Relaxed structures: YOI on PdS2

In the stack, the two sheets are strained by up to about 3% to share a cell.

The stack (I20O20Pd10S20Y20), relaxed in r2SCAN+rVV10:
90
Lattice="12.2671 0 0 0.1049 12.3451 0 0 0 24.7681" pbc="T T F"
S 5.893 0.81 7.004
S 10.614 1.52 7.031
S 1.012 3.263 7.04
S 5.735 3.996 6.992
S 8.397 5.744 7.035
S 0.837 6.454 7.018
S 3.508 8.219 7.003
S 8.216 8.929 7.042
S 10.885 10.683 7.026
S 3.34 11.401 7.022
Pd 7.378 2.47 7.644
Pd 2.492 4.933 7.647
Pd 1.302 8.635 7.64
Pd 3.693 1.234 7.665
Pd 11.072 3.699 7.662
Pd 6.189 6.172 7.651
Pd 9.874 7.41 7.665
Pd 4.988 9.876 7.664
Pd 8.681 11.111 7.663
Pd 0.104 12.344 7.661
S 3.971 6.601 8.239
S 9.031 0.949 8.272
S 1.482 1.662 8.304
S 4.169 3.424 8.255
S 8.867 4.125 8.275
S 11.529 5.889 8.273
S 6.646 8.352 8.301
S 11.366 9.074 8.273
S 1.758 10.812 8.253
S 6.472 11.555 8.264
I 10.758 0.782 11.749
I 7.066 2.019 11.725
I 0.997 8.189 11.729
I 9.575 9.435 11.744
I 3.384 3.258 11.791
I 12.001 4.472 11.761
I 8.33 5.742 11.751
I 4.678 6.96 11.796
I 5.907 10.646 11.784
I 2.263 11.917 11.778
Y 4.607 0.787 13.675
Y 0.939 2.022 13.675
Y 9.539 3.257 13.667
Y 5.868 4.493 13.673
Y 2.196 5.724 13.674
Y 10.793 6.96 13.667
Y 7.126 8.194 13.675
Y 3.458 9.429 13.675
Y 12.052 10.666 13.668
Y 8.384 11.896 13.668
O 0.308 0.169 14.769
O 6.445 0.172 14.775
O 2.774 1.405 14.786
O 8.907 1.405 14.759
O 5.24 2.64 14.765
O 11.369 2.639 14.78
O 1.566 3.875 14.773
O 7.704 3.872 14.773
O 4.032 5.108 14.781
O 10.165 5.109 14.763
O 0.36 6.345 14.774
O 6.499 6.341 14.772
O 2.824 7.578 14.766
O 8.963 7.578 14.78
O 5.291 8.812 14.786
O 11.424 8.813 14.759
O 1.619 10.046 14.774
O 7.756 10.047 14.769
O 4.084 11.281 14.771
O 10.218 11.281 14.776
Y 10.741 0.788 15.873
Y 7.074 2.022 15.871
Y 3.403 3.257 15.875
Y 11.999 4.492 15.873
Y 8.332 5.725 15.874
Y 4.661 6.96 15.875
Y 0.99 8.195 15.872
Y 9.59 9.429 15.873
Y 5.921 10.664 15.875
Y 2.249 11.897 15.875
I 4.609 0.787 17.784
I 0.938 2.021 17.784
I 9.537 3.256 17.782
I 5.868 4.49 17.783
I 2.197 5.726 17.783
I 10.795 6.959 17.783
I 7.125 8.194 17.784
I 3.455 9.428 17.783
I 12.052 10.662 17.783
I 8.384 11.899 17.782
